Relaxed crystal structures

K2PbCr2O8 (R-3m), relaxed in r2SCAN:
{"group": "R-3m", "cell": {"a": 5.693, "c": 20.884}, "sites": [["K", "6c", 0, 0, 0.1983], ["Pb", "3a", 0, 0, 0], ["Cr", "6c", 0, 0, 0.4006], ["O", "6c", 0, 0, 0.3231], ["O", "18h", 0.1584, 0.8416, 0.5739]]}

KCr4O8 (I4/m), relaxed in r2SCAN:
{"group": "I4/m", "cell": {"a": 9.745, "c": 2.937}, "sites": [["K", "2b", 0, 0, 0.5], ["Cr", "8h", 0.3476, 0.1637, 0], ["O", "8h", 0.1541, 0.2023, 0], ["O", "8h", 0.5398, 0.1627, 0]]}

KCrTi3O8 (Cm), relaxed in r2SCAN:
{"group": "Cm", "cell": {"a": 14.174, "b": 2.972, "c": 9.99, "beta": 134.57}, "sites": [["K", "2a", 0, 0.5, 0], ["Cr", "2a", 0.3532, 0, 0.1819], ["Ti", "2a", 0.6596, 0, 0.8287], ["Ti", "2a", 0.8406, 0, 0.4822], ["Ti", "2a", 0.1678, 0, 0.5137], ["O", "2a", 0.1573, 0, 0.9557], ["O", "2a", 0.8475, 0, 0.043], ["O", "2a", 0.798, 0, 0.6427], ["O", "2a", 0.209, 0, 0.3592], ["O", "2a", 0.5461, 0, 0.3757], ["O", "2a", 0.4636, 0, 0.6316], ["O", "2a", 0.8436, 0, 0.3015], ["O", "2a", 0.1673, 0, 0.7075]]}

KCrSi3O8 (Cm), relaxed in r2SCAN:
{"group": "Cm", "cell": {"a": 13.161, "b": 2.737, "c": 9.531, "beta": 134.35}, "sites": [["K", "2a", 0, 0.5, 0], ["Cr", "2a", 0.3391, 0, 0.1688], ["Si", "2a", 0.6442, 0, 0.8037], ["Si", "2a", 0.8302, 0, 0.4775], ["Si", "2a", 0.164, 0, 0.5139], ["O", "2a", 0.1332, 0, 0.9146], ["O", "2a", 0.829, 0, 0.0116], ["O", "2a", 0.7963, 0, 0.638], ["O", "2a", 0.2029, 0, 0.3663], ["O", "2a", 0.5482, 0, 0.3855], ["O", "2a", 0.4528, 0, 0.609], ["O", "2a", 0.8193, 0, 0.2905], ["O", "2a", 0.156, 0, 0.6906]]}

KCr2Si2O8 (C2/m), relaxed in r2SCAN:
{"group": "C2/m", "cell": {"a": 13.362, "b": 2.805, "c": 9.573, "beta": 134.15}, "sites": [["K", "2b", 0, 0.5, 0], ["Cr", "4i", 0.3483, 0, 0.1865], ["Si", "4i", 0.1671, 0, 0.5143], ["O", "4i", 0.1511, 0, 0.9499], ["O", "4i", 0.2032, 0, 0.3651], ["O", "4i", 0.5521, 0, 0.3888], ["O", "4i", 0.1686, 0, 0.6944]]}

KCr2Si2O8 (Cm), relaxed in r2SCAN:
{"group": "Cm", "cell": {"a": 13.48, "b": 2.808, "c": 9.702, "beta": 135.67}, "sites": [["K", "2a", 0, 0.5, 0], ["Cr", "2a", 0.3458, 0, 0.183], ["Si", "2a", 0.6503, 0, 0.8148], ["Si", "2a", 0.8378, 0, 0.4855], ["Cr", "2a", 0.1708, 0, 0.5177], ["O", "2a", 0.1422, 0, 0.9305], ["O", "2a", 0.8359, 0, 0.0347], ["O", "2a", 0.8149, 0, 0.6455], ["O", "2a", 0.212, 0, 0.3624], ["O", "2a", 0.5399, 0, 0.3794], ["O", "2a", 0.4623, 0, 0.615], ["O", "2a", 0.8286, 0, 0.2984], ["O", "2a", 0.168, 0, 0.7168]]}

KCr3SiO8 (Cm), relaxed in r2SCAN:
{"group": "Cm", "cell": {"a": 13.68, "b": 2.872, "c": 9.703, "beta": 135.32}, "sites": [["K", "2a", 0, 0.5, 0], ["Cr", "2a", 0.3469, 0, 0.1816], ["Si", "2a", 0.6537, 0, 0.8191], ["Cr", "2a", 0.8417, 0, 0.4924], ["Cr", "2a", 0.1677, 0, 0.5167], ["O", "2a", 0.1504, 0, 0.9416], ["O", "2a", 0.8357, 0, 0.0327], ["O", "2a", 0.8036, 0, 0.6508], ["O", "2a", 0.2054, 0, 0.3599], ["O", "2a", 0.5409, 0, 0.3799], ["O", "2a", 0.4741, 0, 0.6363], ["O", "2a", 0.8368, 0, 0.2974], ["O", "2a", 0.1666, 0, 0.7169]]}

KCr3SiO8 (Cm), relaxed in PBEsol:
{"group": "Cm", "cell": {"a": 13.646, "b": 2.861, "c": 9.673, "beta": 135.34}, "sites": [["K", "2a", 0, 0.5, 0], ["Cr", "2a", 0.3483, 0, 0.1836], ["Si", "2a", 0.654, 0, 0.8196], ["Cr", "2a", 0.8411, 0, 0.4917], ["Cr", "2a", 0.1682, 0, 0.5167], ["O", "2a", 0.1508, 0, 0.9425], ["O", "2a", 0.8374, 0, 0.0342], ["O", "2a", 0.8041, 0, 0.6518], ["O", "2a", 0.2047, 0, 0.3589], ["O", "2a", 0.5419, 0, 0.3807], ["O", "2a", 0.4728, 0, 0.6351], ["O", "2a", 0.8374, 0, 0.297], ["O", "2a", 0.1668, 0, 0.7161]]}

KCr4O8 (I4/m), relaxed in PBEsol:
{"group": "I4/m", "cell": {"a": 9.691, "c": 2.923}, "sites": [["K", "2b", 0, 0, 0.5], ["Cr", "8h", 0.3477, 0.1639, 0], ["O", "8h", 0.1535, 0.2017, 0], ["O", "8h", 0.5405, 0.1626, 0]]}

KCo3CrO8 (Cm), relaxed in r2SCAN:
{"group": "Cm", "cell": {"a": 13.439, "b": 2.863, "c": 9.53, "beta": 135.32}, "sites": [["K", "2a", 0, 0.5, 0], ["Cr", "2a", 0.349, 0, 0.1863], ["Co", "2a", 0.6466, 0, 0.81], ["Co", "2a", 0.8326, 0, 0.4889], ["Co", "2a", 0.1669, 0, 0.5183], ["O", "2a", 0.1491, 0, 0.9439], ["O", "2a", 0.8436, 0, 0.0423], ["O", "2a", 0.7989, 0, 0.6491], ["O", "2a", 0.2003, 0, 0.3587], ["O", "2a", 0.5416, 0, 0.3803], ["O", "2a", 0.4547, 0, 0.6186], ["O", "2a", 0.8337, 0, 0.2964], ["O", "2a", 0.1571, 0, 0.6989]]}

KCo4O8 (I4/m), relaxed in r2SCAN:
{"group": "I4/m", "cell": {"a": 9.411, "c": 2.842}, "sites": [["K", "2b", 0, 0, 0.5], ["Co", "8h", 0.3494, 0.1652, 0], ["O", "8h", 0.1531, 0.2011, 0], ["O", "8h", 0.5422, 0.1625, 0]]}

KNi3CrO8 (Cm), relaxed in r2SCAN:
{"group": "Cm", "cell": {"a": 13.71, "b": 2.872, "c": 9.36, "beta": 135.07}, "sites": [["K", "2a", 0, 0.5, 0], ["Cr", "2a", 0.3585, 0, 0.1965], ["Ni", "2a", 0.648, 0, 0.8178], ["Ni", "2a", 0.8383, 0, 0.4982], ["Ni", "2a", 0.1677, 0, 0.5139], ["O", "2a", 0.1618, 0, 0.9659], ["O", "2a", 0.8417, 0, 0.0379], ["O", "2a", 0.7975, 0, 0.651], ["O", "2a", 0.2111, 0, 0.3582], ["O", "2a", 0.5433, 0, 0.356], ["O", "2a", 0.4582, 0, 0.651], ["O", "2a", 0.8555, 0, 0.3198], ["O", "2a", 0.147, 0, 0.6901]]}
